Relaxed crystal structures

CeMgPN (R-3m), relaxed in r2SCAN:
{"group": "R-3m", "cell": {"a": 4.078, "c": 30.8}, "sites": [["Ce", "6c", 0, 0, 0.1224], ["Mg", "6c", 0, 0, 0.3021], ["P", "6c", 0, 0, 0.3894], ["N", "6c", 0, 0, 0.1941]]}

K3Ag3P2 (R-3m), relaxed in r2SCAN:
{"group": "R-3m", "cell": {"a": 5.93, "c": 20.804}, "sites": [["Ag", "9e", 0.5, 0, 0], ["P", "6c", 0, 0, 0.2486], ["K", "6c", 0, 0, 0.0935], ["K", "3b", 0, 0, 0.5]]}

Na2Li2CaP2 (R-3m), relaxed in r2SCAN:
{"group": "R-3m", "cell": {"a": 4.39, "c": 24.527}, "sites": [["Ca", "3a", 0, 0, 0], ["P", "6c", 0, 0, 0.2602], ["Na", "6c", 0, 0, 0.1341], ["Li", "6c", 0, 0, 0.4047]]}

Na2Li2SrP2 (R-3m), relaxed in r2SCAN:
{"group": "R-3m", "cell": {"a": 4.449, "c": 25.553}, "sites": [["Sr", "3a", 0, 0, 0], ["P", "6c", 0, 0, 0.255], ["Na", "6c", 0, 0, 0.1352], ["Li", "6c", 0, 0, 0.4142]]}
